Relaxed structures from a DFT study of Si substituting for Mo at the (114)[1-10] symmetric tilt grain boundary in C11b MoSi2

They can include metastable forms and reference structures, such as a clean host or a free molecule. Learned potentials proposed many of the starting structures, and made any amorphous part.

A periodic cell (Mo47Si97), relaxed in r2SCAN with the first 24 atoms held:
144
Lattice="6.792 -5.9819 0 6.792 5.9819 0 0 0 24.0344" pbc="T T T"
Si 7.597 -3.349 0.242
Si 5.333 2.633 0.242
Si 9.861 2.633 0.242
Mo 2.32 -0.952 0.492
Mo 6.848 -0.952 0.492
Mo 11.376 -0.952 0.492
Si 2.655 1.518 0.981
Si 7.183 1.518 0.981
Si 11.711 1.518 0.981
Si 4.716 -1.73 1.651
Si 9.244 -1.73 1.651
Si 6.98 4.252 1.651
Si 2.054 0.121 22.04
Si 6.582 0.121 22.04
Si 11.11 0.121 22.04
Si 6.552 -2.538 22.349
Si 4.288 3.444 22.349
Si 8.816 3.444 22.349
Mo 6.556 -5.119 22.925
Mo 4.292 0.863 22.925
Mo 8.82 0.863 22.925
Si 4.53 -1.563 23.307
Si 9.058 -1.563 23.307
Si 6.794 4.419 23.307
Mo 7.079 -5.201 2.066
Mo 4.816 0.78 2.064
Mo 9.343 0.779 2.067
Si 6.998 -2.638 2.557
Si 4.734 3.345 2.555
Si 9.261 3.341 2.55
Si 2.529 -0.057 2.999
Si 7.057 -0.057 3.004
Si 11.584 -0.056 3.004
Mo 4.784 -3.484 3.512
Mo 9.313 -3.484 3.509
Mo 7.05 2.498 3.509
Si 4.805 -0.912 4.044
Si 9.33 -0.911 4.048
Si 7.066 5.074 4.046
Si 7.061 -4.339 4.487
Si 4.8 1.641 4.481
Si 9.325 1.638 4.486
Mo 2.553 -1.786 4.984
Mo 7.079 -1.783 4.998
Mo 4.817 4.201 4.994
Si 2.558 0.779 5.489
Si 7.087 0.77 5.503
Si 11.612 0.773 5.506
Si 4.828 -2.644 5.972
Si 9.353 -2.637 5.967
Si 7.089 3.344 5.966
Mo 0.312 -0.067 6.467
Mo 4.836 -0.074 6.463
Mo 9.361 -0.076 6.474
Si 7.103 -3.487 7.008
Si 4.852 2.499 6.984
Si 9.371 2.478 6.995
Si 2.582 -0.949 7.397
Si 7.107 -0.918 7.482
Si 11.639 -0.902 7.468
Mo 2.598 1.619 7.952
Mo 7.117 1.627 7.964
Mo 11.641 1.622 7.976
Si 4.864 -1.786 8.463
Si 9.364 -1.775 8.463
Si 7.126 4.228 8.452
Si 7.123 -5.201 8.929
Si 9.401 0.733 8.92
Si 4.898 0.765 8.875
Mo 7.105 -2.655 9.443
Mo 9.372 3.321 9.404
Mo 4.872 3.36 9.403
Si 2.647 -0.205 9.766
Si 7.155 -0.135 10.064
Si 11.686 -0.127 10.099
Si 9.449 -3.45 10.316
Si 7.154 2.542 10.348
Si 4.857 -3.476 10.37
Mo 9.456 -0.964 10.901
Mo 4.902 -0.874 10.902
Mo 7.298 5.125 10.889
Si 4.792 1.634 11.194
Si 9.073 1.466 11.29
Si 6.774 -4.482 11.395
Si 2.837 0.439 12.041
Si 8.186 -2.701 12.189
Si 3.652 -2.589 12.194
Si 6.109 3.476 12.237
Mo 6.706 1.018 12.566
Mo 11.159 1.006 12.585
Si 10.894 -1.52 13.026
Si 6.362 -1.449 13.02
Si 1.764 -1.553 13.099
Si 4.321 1.796 13.581
Si 6.504 -4.262 13.733
Si 8.831 1.761 13.669
Mo 4.137 -0.723 14.013
Mo 8.7 -0.793 14.064
Mo 6.403 5.183 14.116
Si 4.267 -3.318 14.569
Si 8.754 -3.331 14.582
Si 6.543 2.635 14.584
Si 1.901 0.096 15.034
Si 6.502 0.08 15.037
Si 10.988 0.076 15.039
Mo 6.481 -2.464 15.518
Mo 4.225 3.485 15.516
Mo 8.778 3.51 15.548
Si 4.223 0.929 16.046
Si 6.474 -5.073 16.107
Si 8.768 0.923 16.065
Si 4.23 -1.628 16.52
Si 8.776 -1.636 16.496
Si 6.498 4.34 16.524
Mo 8.759 -4.192 17.022
Mo 6.506 1.783 17.016
Mo 11.033 1.791 17.026
Si 1.984 -0.762 17.524
Si 6.514 -0.769 17.529
Si 11.041 -0.776 17.528
Si 6.511 -3.345 18.007
Si 4.256 2.633 17.996
Si 8.784 2.633 18.004
Mo 4.258 0.074 18.486
Mo 8.787 0.065 18.485
Mo 13.312 0.065 18.504
Si 4.268 -2.5 19.027
Si 8.797 -2.505 19.026
Si 6.533 3.477 19.027
Si 2.006 0.909 19.496
Si 6.537 0.907 19.493
Si 11.062 0.908 19.495
Mo 2.02 -1.634 19.985
Mo 6.548 -1.634 19.983
Mo 11.075 -1.636 19.983
Si 6.554 -4.23 20.496
Si 4.289 1.753 20.492
Si 8.818 1.751 20.493
Si 4.289 -0.777 20.93
Si 8.818 -0.78 20.931
Si 6.553 5.201 20.936
Mo 4.308 -3.346 21.434
Mo 8.836 -3.346 21.435
Mo 6.573 2.634 21.433

A periodic cell (Mo47Si97), relaxed in r2SCAN with the first 24 atoms held:
144
Lattice="6.792 -5.9819 0 6.792 5.9819 0 0 0 24.0344" pbc="T T T"
Si 7.597 -3.349 0.242
Si 5.333 2.633 0.242
Si 9.861 2.633 0.242
Mo 2.32 -0.952 0.492
Mo 6.848 -0.952 0.492
Mo 11.376 -0.952 0.492
Si 2.655 1.518 0.981
Si 7.183 1.518 0.981
Si 11.711 1.518 0.981
Si 4.716 -1.73 1.651
Si 9.244 -1.73 1.651
Si 6.98 4.252 1.651
Si 2.054 0.121 22.04
Si 6.582 0.121 22.04
Si 11.11 0.121 22.04
Si 6.552 -2.538 22.349
Si 4.288 3.444 22.349
Si 8.816 3.444 22.349
Mo 6.556 -5.119 22.925
Mo 4.292 0.863 22.925
Mo 8.82 0.863 22.925
Si 4.53 -1.563 23.307
Si 9.058 -1.563 23.307
Si 6.794 4.419 23.307
Mo 7.047 -5.203 2.064
Mo 4.783 0.779 2.063
Mo 9.311 0.779 2.064
Si 6.971 -2.637 2.554
Si 4.708 3.345 2.555
Si 9.235 3.345 2.554
Si 2.491 -0.053 3.004
Si 7.018 -0.052 3.006
Si 11.547 -0.053 3.005
Mo 4.742 -3.479 3.509
Mo 9.27 -3.479 3.51
Mo 7.006 2.503 3.511
Si 4.748 -0.904 4.047
Si 9.277 -0.906 4.046
Si 7.012 5.077 4.048
Si 7.007 -4.335 4.486
Si 4.744 1.648 4.486
Si 9.271 1.647 4.486
Mo 2.489 -1.775 4.991
Mo 7.018 -1.774 4.992
Mo 11.545 -1.775 4.994
Si 2.487 0.778 5.497
Si 7.015 0.784 5.505
Si 11.542 0.781 5.5
Si 4.751 -2.628 5.967
Si 9.279 -2.629 5.968
Si 7.016 3.354 5.972
Mo 0.226 -0.062 6.471
Mo 4.756 -0.059 6.465
Mo 9.282 -0.065 6.47
Si 7.018 -3.48 6.993
Si 4.757 2.507 6.998
Si 9.279 2.511 6.997
Si 2.491 -0.903 7.465
Si 7.014 -0.903 7.462
Si 11.551 -0.906 7.466
Mo 2.489 1.637 7.958
Mo 7.012 1.641 7.969
Mo 11.545 1.636 7.952
Si 4.751 -1.751 8.453
Si 9.286 -1.749 8.46
Si 7.018 4.219 8.474
Si 7.029 -5.209 8.903
Si 4.765 0.781 8.902
Si 9.28 0.783 8.889
Mo 7.008 -2.64 9.426
Mo 4.75 3.348 9.432
Mo 9.27 3.349 9.399
Si 2.487 -0.125 10.037
Si 7.028 -0.11 10.011
Si 11.534 -0.129 10.014
Si 9.35 -3.48 10.291
Si 4.759 -3.447 10.314
Si 7.048 2.536 10.386
Mo 4.799 -0.87 10.872
Mo 9.282 -0.877 10.884
Mo 7.043 5.089 10.912
Si 9.12 1.553 11.247
Si 6.724 -4.496 11.26
Si 4.544 1.551 11.311
Si 8.042 -2.671 12.004
Si 5.771 3.424 12.228
Si 3.825 -2.602 12.277
Mo 6.828 0.888 12.541
Mo 11.31 0.988 12.492
Mo 2.131 1.005 12.557
Si 6.259 -1.531 12.89
Si 1.886 -1.527 12.981
Si 10.554 -1.408 13.144
Si 8.914 1.872 13.572
Si 6.628 -4.269 13.676
Si 4.303 1.743 13.663
Mo 4.227 -0.783 14.105
Si 8.385 -0.659 14.09
Mo 6.569 5.207 14.077
Si 6.61 2.657 14.518
Si 4.361 -3.343 14.56
Si 8.875 -3.346 14.592
Si 2.011 0.051 15.027
Si 11.18 0.062 15.005
Si 6.351 0.124 15.053
Mo 6.629 -2.437 15.501
Mo 4.324 3.485 15.535
Mo 8.846 3.467 15.533
Si 6.594 -5.074 16.072
Si 4.248 0.92 16.088
Si 8.834 0.944 16.08
Si 4.308 -1.639 16.512
Si 6.595 4.344 16.497
Si 8.881 -1.691 16.587
Mo 2.037 1.776 17.024
Mo 6.553 1.785 16.99
Mo 11.114 1.777 16.974
Si 2.048 -0.784 17.533
Si 6.577 -0.776 17.53
Si 11.122 -0.782 17.525
Si 6.579 -3.349 17.991
Si 4.314 2.63 18.013
Si 8.836 2.632 17.993
Mo 4.31 0.06 18.49
Mo 8.848 0.069 18.468
Mo 13.367 0.065 18.485
Si 4.315 -2.509 19.021
Si 8.841 -2.511 19.037
Si 6.577 3.478 19.023
Si 2.049 0.897 19.499
Si 6.573 0.904 19.492
Si 11.112 0.9 19.493
Mo 2.055 -1.643 19.975
Mo 6.583 -1.634 19.973
Mo 11.108 -1.637 19.983
Si 6.583 -4.232 20.493
Si 4.318 1.747 20.498
Si 8.848 1.749 20.492
Si 4.311 -0.783 20.933
Si 8.841 -0.78 20.932
Si 6.577 5.2 20.932
Mo 4.329 -3.349 21.417
Mo 8.855 -3.349 21.425
Mo 6.593 2.632 21.419

A periodic cell (Mo47Si97), relaxed in r2SCAN with the first 24 atoms held:
144
Lattice="6.792 -5.9819 0 6.792 5.9819 0 0 0 24.0344" pbc="T T T"
Si 7.597 -3.349 0.242
Si 5.333 2.633 0.242
Si 9.861 2.633 0.242
Mo 2.32 -0.952 0.492
Mo 6.848 -0.952 0.492
Mo 11.376 -0.952 0.492
Si 2.655 1.518 0.981
Si 7.183 1.518 0.981
Si 11.711 1.518 0.981
Si 4.716 -1.73 1.651
Si 9.244 -1.73 1.651
Si 6.98 4.252 1.651
Si 2.054 0.121 22.04
Si 6.582 0.121 22.04
Si 11.11 0.121 22.04
Si 6.552 -2.538 22.349
Si 4.288 3.444 22.349
Si 8.816 3.444 22.349
Mo 6.556 -5.119 22.925
Mo 4.292 0.863 22.925
Mo 8.82 0.863 22.925
Si 4.53 -1.563 23.307
Si 9.058 -1.563 23.307
Si 6.794 4.419 23.307
Mo 7.042 -5.202 2.062
Mo 4.778 0.779 2.061
Mo 9.306 0.78 2.061
Si 4.703 3.346 2.549
Si 6.967 -2.635 2.551
Si 9.231 3.347 2.55
Si 7.013 -0.051 3
Si 2.483 -0.049 3
Si 11.543 -0.05 2.997
Mo 4.738 -3.475 3.503
Mo 9.261 -3.476 3.503
Mo 7 2.502 3.51
Si 4.735 -0.901 4.038
Si 9.274 -0.901 4.036
Si 7.004 5.081 4.04
Si 6.999 -4.321 4.494
Si 4.734 1.651 4.478
Si 9.265 1.652 4.478
Mo 2.482 -1.771 4.981
Mo 7.007 -1.764 4.99
Mo 11.534 -1.774 4.978
Si 2.469 0.786 5.49
Si 7.007 0.788 5.505
Si 11.54 0.783 5.483
Si 4.739 -2.631 5.952
Si 9.271 -2.63 5.952
Si 7.005 3.365 5.957
Mo 0.216 -0.062 6.452
Mo 4.736 -0.052 6.469
Mo 9.279 -0.053 6.461
Si 7.002 -3.451 7.047
Si 4.742 2.519 6.983
Si 9.267 2.522 6.986
Si 7.007 -0.903 7.43
Si 11.527 -0.91 7.445
Si 2.483 -0.908 7.452
Mo 11.534 1.644 7.947
Mo 2.462 1.646 7.959
Mo 7.005 1.638 7.956
Si 4.748 -1.78 8.44
Si 9.239 -1.785 8.431
Si 6.998 4.25 8.443
Si 7 -5.187 8.874
Si 4.741 0.78 8.9
Si 9.276 0.779 8.89
Mo 4.736 3.352 9.371
Mo 9.256 3.357 9.392
Si 2.484 -0.121 9.991
Si 11.543 -0.139 9.987
Si 7.03 0.108 10.039
Si 4.713 -3.501 10.289
Si 9.359 -3.462 10.327
Si 7.033 2.613 10.344
Si 6.916 -2.188 10.726
Mo 9.254 -0.906 10.832
Mo 4.837 -0.89 10.866
Mo 7.039 5.135 10.853
Si 4.57 1.578 11.287
Si 9.064 1.561 11.282
Si 6.811 -4.469 11.384
Si 3.723 -2.622 12.25
Si 6.056 3.397 12.318
Si 8.545 -2.617 12.43
Mo 2.239 0.961 12.504
Mo 6.701 0.986 12.541
Mo 11.292 0.958 12.478
Si 1.881 -1.527 13.039
Si 10.956 -1.509 13.024
Si 6.483 -1.502 13.07
Si 6.603 -4.307 13.743
Si 4.353 1.723 13.683
Si 8.865 1.706 13.685
Mo 4.297 -0.792 14.083
Mo 8.812 -0.797 14.126
Mo 6.554 5.191 14.118
Si 4.35 -3.349 14.565
Si 6.622 2.631 14.595
Si 8.897 -3.388 14.653
Si 2.058 0.033 15.045
Si 11.11 0.048 15.041
Si 6.575 0.064 15.061
Mo 6.589 -2.507 15.518
Mo 8.857 3.477 15.538
Mo 4.324 3.477 15.55
Si 6.585 -5.092 16.098
Si 4.326 0.901 16.081
Si 8.851 0.906 16.087
Si 4.329 -1.656 16.515
Si 8.854 -1.649 16.535
Si 6.592 4.325 16.534
Mo 2.056 1.764 17.035
Mo 6.583 1.77 17.029
Mo 11.112 1.77 17.018
Si 2.061 -0.791 17.539
Si 6.585 -0.789 17.538
Si 11.112 -0.788 17.54
Si 6.585 -3.366 18.009
Si 4.323 2.62 18.011
Si 8.85 2.619 18.006
Mo 4.319 0.053 18.494
Mo 8.845 0.054 18.499
Mo 13.374 0.054 18.501
Si 4.319 -2.517 19.028
Si 8.847 -2.517 19.035
Si 6.583 3.466 19.035
Si 2.056 0.895 19.505
Si 6.583 0.898 19.5
Si 11.11 0.899 19.497
Mo 2.059 -1.644 19.986
Mo 6.586 -1.643 19.984
Mo 11.114 -1.642 19.988
Si 6.584 -4.236 20.498
Si 4.321 1.745 20.498
Si 8.849 1.745 20.498
Si 4.316 -0.786 20.934
Si 8.843 -0.785 20.936
Si 6.579 5.197 20.937
Mo 4.33 -3.351 21.431
Mo 8.858 -3.352 21.433
Mo 6.594 2.63 21.433

A periodic cell (Mo47Si97), relaxed in r2SCAN with the first 24 atoms held:
144
Lattice="6.792 -5.9819 0 6.792 5.9819 0 0 0 24.0344" pbc="T T T"
Si 7.597 -3.349 0.242
Si 5.333 2.633 0.242
Si 9.861 2.633 0.242
Mo 2.32 -0.952 0.492
Mo 6.848 -0.952 0.492
Mo 11.376 -0.952 0.492
Si 2.655 1.518 0.981
Si 7.183 1.518 0.981
Si 11.711 1.518 0.981
Si 4.716 -1.73 1.651
Si 9.244 -1.73 1.651
Si 6.98 4.252 1.651
Si 2.054 0.121 22.04
Si 6.582 0.121 22.04
Si 11.11 0.121 22.04
Si 6.552 -2.538 22.349
Si 4.288 3.444 22.349
Si 8.816 3.444 22.349
Mo 6.556 -5.119 22.925
Mo 4.292 0.863 22.925
Mo 8.82 0.863 22.925
Si 4.53 -1.563 23.307
Si 9.058 -1.563 23.307
Si 6.794 4.419 23.307
Mo 7.042 -5.199 2.06
Mo 4.777 0.782 2.059
Mo 9.307 0.783 2.06
Si 6.966 -2.634 2.552
Si 4.702 3.349 2.553
Si 9.23 3.349 2.553
Si 2.483 -0.047 3.006
Si 7.011 -0.047 3.005
Si 11.539 -0.047 3.006
Mo 4.734 -3.474 3.507
Mo 9.261 -3.474 3.507
Mo 6.998 2.508 3.506
Si 4.737 -0.898 4.044
Si 9.265 -0.898 4.047
Si 7.001 5.084 4.046
Si 6.996 -4.328 4.485
Si 4.731 1.654 4.484
Si 9.26 1.655 4.486
Mo 2.476 -1.766 4.988
Mo 7.003 -1.767 4.986
Mo 11.532 -1.766 4.988
Si 2.471 0.795 5.503
Si 7 0.792 5.5
Si 11.527 0.791 5.502
Si 4.735 -2.619 5.966
Si 9.263 -2.616 5.971
Si 7 3.365 5.968
Mo 0.209 -0.05 6.463
Mo 4.737 -0.05 6.458
Mo 9.265 -0.049 6.467
Si 6.998 -3.462 6.995
Si 4.734 2.525 6.996
Si 9.264 2.52 6.997
Si 2.47 -0.89 7.462
Si 6.999 -0.891 7.458
Si 11.524 -0.89 7.467
Mo 11.519 1.649 7.96
Mo 2.464 1.653 7.961
Mo 6.997 1.654 7.954
Si 4.727 -1.744 8.446
Si 9.255 -1.741 8.468
Si 6.992 4.241 8.46
Si 6.999 -5.193 8.894
Si 4.734 0.802 8.886
Si 9.263 0.794 8.908
Mo 6.984 -2.622 9.397
Mo 4.716 3.367 9.402
Mo 9.25 3.364 9.413
Si 2.454 -0.098 10.008
Si 6.995 -0.107 9.992
Si 11.516 -0.11 10.034
Si 4.776 -3.438 10.33
Si 7.017 2.554 10.331
Si 9.265 -3.411 10.364
Mo 4.756 -0.847 10.849
Mo 9.258 -0.867 10.915
Mo 7.027 5.118 10.891
Si 4.528 1.577 11.248
Si 6.803 -4.426 11.252
Si 9.051 1.569 11.281
Si 3.676 -2.598 12.198
Si 6.015 3.381 12.283
Si 8.256 -2.597 12.368
Mo 2.197 0.982 12.536
Mo 6.733 0.969 12.495
Mo 11.263 0.999 12.544
Si 6.276 -1.49 12.756
Si 1.823 -1.507 12.984
Si 10.921 -1.494 12.957
Si 4.386 1.736 13.631
Si 6.601 -4.22 13.658
Si 8.88 1.706 13.675
Mo 4.251 -0.782 14.045
Mo 6.522 5.234 14.123
Mo 8.809 -0.804 14.163
Si 9.046 -3.381 14.533
Si 4.322 -3.297 14.555
Si 6.627 2.64 14.556
Si 6.531 0.043 14.928
Si 2.016 0.049 15.028
Si 11.077 0.062 15.03
Mo 4.353 3.473 15.544
Mo 8.823 3.494 15.527
Si 6.968 -2.518 15.598
Si 4.329 0.898 16.036
Si 6.551 -5.127 16.102
Si 8.826 0.912 16.054
Si 4.263 -1.661 16.47
Si 6.598 4.322 16.515
Si 9.036 -1.605 16.562
Mo 8.813 -4.169 16.989
Mo 6.575 1.74 16.994
Mo 11.109 1.785 17.006
Si 2.049 -0.788 17.523
Si 11.16 -0.778 17.548
Si 6.591 -0.765 17.551
Si 4.333 2.62 17.995
Si 8.839 2.631 17.986
Si 6.561 -3.424 18.064
Mo 4.307 0.056 18.449
Mo 8.866 0.064 18.479
Mo 13.379 0.052 18.5
Si 4.301 -2.521 19.02
Si 8.858 -2.518 19.031
Si 6.584 3.455 19.025
Si 2.06 0.892 19.499
Si 6.587 0.901 19.487
Si 11.112 0.9 19.507
Mo 2.058 -1.64 19.974
Mo 6.583 -1.643 19.953
Mo 11.118 -1.645 19.979
Si 6.588 -4.244 20.512
Si 4.322 1.743 20.493
Si 8.85 1.748 20.497
Si 4.312 -0.786 20.93
Si 8.849 -0.784 20.935
Si 6.581 5.188 20.94
Mo 4.333 -3.349 21.421
Mo 8.858 -3.349 21.416
Mo 6.594 2.624 21.414

A periodic cell (Mo47Si97), relaxed in r2SCAN with the first 24 atoms held:
144
Lattice="6.792 -5.9819 0 6.792 5.9819 0 0 0 24.0344" pbc="T T T"
Si 7.597 -3.349 0.242
Si 5.333 2.633 0.242
Si 9.861 2.633 0.242
Mo 2.32 -0.952 0.492
Mo 6.848 -0.952 0.492
Mo 11.376 -0.952 0.492
Si 2.655 1.518 0.981
Si 7.183 1.518 0.981
Si 11.711 1.518 0.981
Si 4.716 -1.73 1.651
Si 9.244 -1.73 1.651
Si 6.98 4.252 1.651
Si 2.054 0.121 22.04
Si 6.582 0.121 22.04
Si 11.11 0.121 22.04
Si 6.552 -2.538 22.349
Si 4.288 3.444 22.349
Si 8.816 3.444 22.349
Mo 6.556 -5.119 22.925
Mo 4.292 0.863 22.925
Mo 8.82 0.863 22.925
Si 4.53 -1.563 23.307
Si 9.058 -1.563 23.307
Si 6.794 4.419 23.307
Mo 7.046 -5.207 2.066
Mo 4.784 0.775 2.067
Mo 9.31 0.776 2.067
Si 4.708 3.341 2.55
Si 6.97 -2.641 2.551
Si 9.236 3.34 2.552
Si 2.492 -0.06 2.997
Si 7.019 -0.058 2.999
Si 11.547 -0.057 3
Mo 4.742 -3.484 3.517
Mo 9.271 -3.486 3.509
Mo 7.007 2.497 3.516
Si 4.749 -0.912 4.046
Si 9.276 -0.911 4.042
Si 7.016 5.07 4.043
Si 7.009 -4.342 4.478
Si 4.744 1.641 4.48
Si 9.272 1.638 4.484
Mo 2.492 -1.79 4.998
Mo 7.02 -1.782 4.991
Mo 11.544 -1.779 4.989
Si 2.491 0.761 5.482
Si 7.008 0.773 5.496
Si 11.55 0.773 5.499
Si 4.755 -2.635 5.968
Si 9.281 -2.639 5.953
Si 7.015 3.347 5.964
Mo 0.234 -0.074 6.461
Mo 4.757 -0.074 6.47
Mo 9.276 -0.07 6.485
Si 7.021 -3.49 6.978
Si 4.752 2.498 6.981
Si 9.294 2.498 7
Si 11.552 -0.919 7.444
Si 2.5 -0.932 7.459
Si 7.003 -0.921 7.455
Mo 2.505 1.616 7.923
Mo 6.997 1.634 7.981
Mo 11.568 1.618 7.988
Si 9.257 -1.807 8.408
Si 4.752 -1.758 8.484
Si 7.039 4.213 8.452
Si 7.103 -5.219 8.886
Si 4.763 0.771 8.914
Si 9.263 0.792 8.865
Mo 7.024 -2.652 9.416
Mo 9.287 3.294 9.415
Mo 4.712 3.393 9.414
Si 2.544 -0.16 10.006
Si 6.991 -0.142 10.022
Si 11.785 -0.055 9.962
Si 9.286 -3.562 10.255
Si 4.811 -3.455 10.358
Si 7.083 2.534 10.366
Mo 4.787 -0.871 10.914
Mo 7.136 5.073 10.863
Si 10.065 -1.117 11.175
Si 6.808 -4.464 11.319
Si 8.96 1.179 11.265
Si 4.558 1.589 11.288
Si 8.299 -2.47 12.057
Si 3.61 -2.685 12.187
Si 6.095 3.398 12.285
Mo 11.183 0.909 12.516
Mo 2.261 1.029 12.454
Mo 6.666 0.987 12.555
Si 1.877 -1.472 13.028
Si 6.435 -1.507 13.03
Si 11.042 -1.578 13.276
Si 8.845 1.751 13.64
Si 6.579 -4.214 13.653
Si 4.342 1.748 13.689
Mo 4.261 -0.764 14.061
Mo 8.822 -0.755 14.122
Mo 6.518 5.224 14.096
Si 8.86 -3.306 14.536
Si 4.322 -3.321 14.569
Si 6.61 2.641 14.607
Si 2.051 0.086 15.025
Si 6.559 0.069 15.04
Si 11.081 0.104 15.068
Mo 6.57 -2.483 15.502
Mo 8.836 3.509 15.534
Mo 4.316 3.486 15.578
Si 6.577 -5.053 16.068
Si 4.306 0.92 16.074
Si 8.833 0.931 16.074
Si 4.311 -1.633 16.504
Si 8.835 -1.625 16.517
Si 6.578 4.357 16.526
Mo 2.041 1.793 17.005
Mo 6.571 1.785 17.026
Mo 11.102 1.795 17.018
Si 2.044 -0.769 17.527
Si 6.572 -0.774 17.531
Si 11.102 -0.768 17.546
Si 6.577 -3.347 17.999
Si 4.31 2.626 18.026
Si 8.838 2.638 18.002
Mo 4.308 0.067 18.487
Mo 8.835 0.069 18.494
Mo 13.364 0.074 18.493
Si 4.31 -2.502 19.026
Si 8.839 -2.502 19.027
Si 6.576 3.48 19.03
Si 2.047 0.91 19.49
Si 6.576 0.908 19.497
Si 11.102 0.912 19.495
Mo 2.053 -1.632 19.983
Mo 6.58 -1.634 19.981
Mo 11.108 -1.633 19.989
Si 6.58 -4.229 20.494
Si 4.315 1.75 20.498
Si 8.845 1.754 20.494
Si 4.311 -0.779 20.932
Si 8.839 -0.778 20.933
Si 6.576 5.205 20.933
Mo 4.326 -3.345 21.431
Mo 8.854 -3.346 21.43
Mo 6.59 2.635 21.433

A slab (Mo47Si97, net moment 0.3 μB), relaxed in r2SCAN with the first 24 atoms held:
144
Lattice="6.792 -5.9819 0 6.792 5.9819 0 0 0 35.92" pbc="T T F"
Si 2.052 0.13 16.226
Si 6.58 0.13 16.226
Si 11.108 0.13 16.226
Si 6.548 -2.53 16.537
Si 4.284 3.452 16.537
Si 8.812 3.452 16.537
Mo 6.553 -5.111 17.121
Mo 4.289 0.871 17.121
Mo 8.817 0.871 17.121
Si 4.532 -1.551 17.494
Si 9.06 -1.551 17.494
Si 6.796 4.431 17.494
Si 7.612 -3.339 18.455
Si 5.348 2.643 18.455
Si 9.876 2.643 18.455
Mo 2.321 -0.945 18.718
Mo 6.849 -0.945 18.718
Mo 11.377 -0.945 18.718
Si 2.659 1.523 19.21
Si 7.187 1.523 19.21
Si 11.715 1.523 19.21
Si 4.719 -1.729 19.872
Si 9.247 -1.729 19.872
Si 6.983 4.253 19.872
Si 9.625 -0.703 5.702
Si 8.484 -2.618 6.301
Si 4.209 -2.696 6.471
Si 6.863 3.305 6.504
Mo 6.564 0.935 6.872
Mo 11.101 0.913 6.874
Mo 2.052 0.952 6.889
Si 2.09 -1.527 7.195
Si 6.546 -1.578 7.277
Si 11.183 -1.638 7.276
Si 4.309 1.753 7.643
Si 6.599 -4.253 7.707
Si 8.838 1.766 7.671
Mo 4.327 -0.819 8.252
Mo 8.844 -0.791 8.293
Mo 6.576 5.167 8.263
Si 8.857 -3.345 8.727
Si 4.318 -3.376 8.808
Si 6.546 2.584 8.807
Si 2.057 0.076 9.219
Si 6.604 0.052 9.232
Si 11.103 0.051 9.232
Mo 6.576 -2.513 9.723
Mo 4.311 3.472 9.71
Mo 8.844 3.485 9.712
Si 6.584 -5.057 10.217
Si 4.31 0.927 10.206
Si 8.842 0.929 10.214
Si 8.843 -1.659 10.704
Si 4.315 -1.642 10.685
Si 6.579 4.343 10.681
Mo 2.053 1.776 11.221
Mo 6.574 1.773 11.227
Mo 11.109 1.768 11.23
Si 2.05 -0.784 11.701
Si 6.578 -0.784 11.706
Si 11.108 -0.787 11.707
Si 6.58 -3.361 12.184
Si 4.315 2.621 12.183
Si 8.842 2.625 12.177
Mo 4.315 0.061 12.678
Mo 8.842 0.063 12.681
Mo 13.371 0.06 12.68
Si 4.314 -2.508 13.209
Si 8.842 -2.509 13.211
Si 6.578 3.474 13.21
Si 2.05 0.908 13.673
Si 6.579 0.904 13.68
Si 11.105 0.905 13.68
Mo 2.054 -1.634 14.179
Mo 6.582 -1.635 14.181
Mo 11.109 -1.635 14.18
Si 6.581 -4.228 14.678
Si 4.317 1.754 14.678
Si 8.845 1.756 14.677
Si 4.311 -0.774 15.113
Si 8.839 -0.774 15.115
Si 6.576 5.208 15.114
Mo 4.326 -3.342 15.628
Mo 8.854 -3.342 15.628
Mo 6.59 2.64 15.628
Mo 7.044 -5.198 20.285
Mo 4.783 0.783 20.286
Mo 9.309 0.784 20.29
Si 6.972 -2.631 20.784
Si 9.235 3.349 20.78
Si 4.707 3.35 20.781
Si 2.489 -0.046 21.231
Si 7.018 -0.048 21.235
Si 11.542 -0.046 21.235
Mo 4.736 -3.474 21.74
Mo 9.268 -3.471 21.735
Mo 7.004 2.507 21.735
Si 4.746 -0.901 22.273
Si 9.272 -0.904 22.279
Si 7.009 5.081 22.27
Si 7.005 -4.33 22.711
Si 9.267 1.647 22.717
Si 4.738 1.652 22.711
Mo 2.486 -1.773 23.213
Mo 7.018 -1.766 23.218
Mo 11.536 -1.765 23.214
Si 2.482 0.788 23.727
Si 6.999 0.789 23.735
Si 11.542 0.79 23.739
Si 4.752 -2.622 24.197
Si 9.275 -2.618 24.217
Si 7.009 3.359 24.191
Mo 0.224 -0.057 24.681
Mo 4.743 -0.059 24.685
Mo 9.273 -0.059 24.741
Si 7.019 -3.469 25.225
Si 4.744 2.509 25.221
Si 9.271 2.527 25.223
Si 2.491 -0.896 25.707
Si 7.009 -0.899 25.722
Si 11.533 -0.912 25.698
Mo 2.489 1.647 26.175
Mo 11.548 1.643 26.193
Mo 6.989 1.66 26.163
Si 4.735 -1.769 26.682
Si 7.018 4.22 26.655
Si 9.28 -1.797 26.757
Si 7.041 -5.216 27.124
Si 4.772 0.77 27.14
Si 9.287 0.853 27.091
Mo 7.003 -2.647 27.635
Mo 4.759 3.344 27.649
Mo 9.264 3.351 27.613
Si 6.964 -0.12 28.22
Si 11.627 -0.088 28.19
Si 2.484 -0.069 28.264
Si 9.217 -3.452 28.598
Si 7.022 2.596 28.617
Si 4.669 -3.427 28.672
Mo 4.726 -0.899 29.031
Mo 7.037 5.1 29.014
Si 6.845 -4.461 29.438
Si 8.867 1.082 29.399
Si 4.454 1.495 29.458
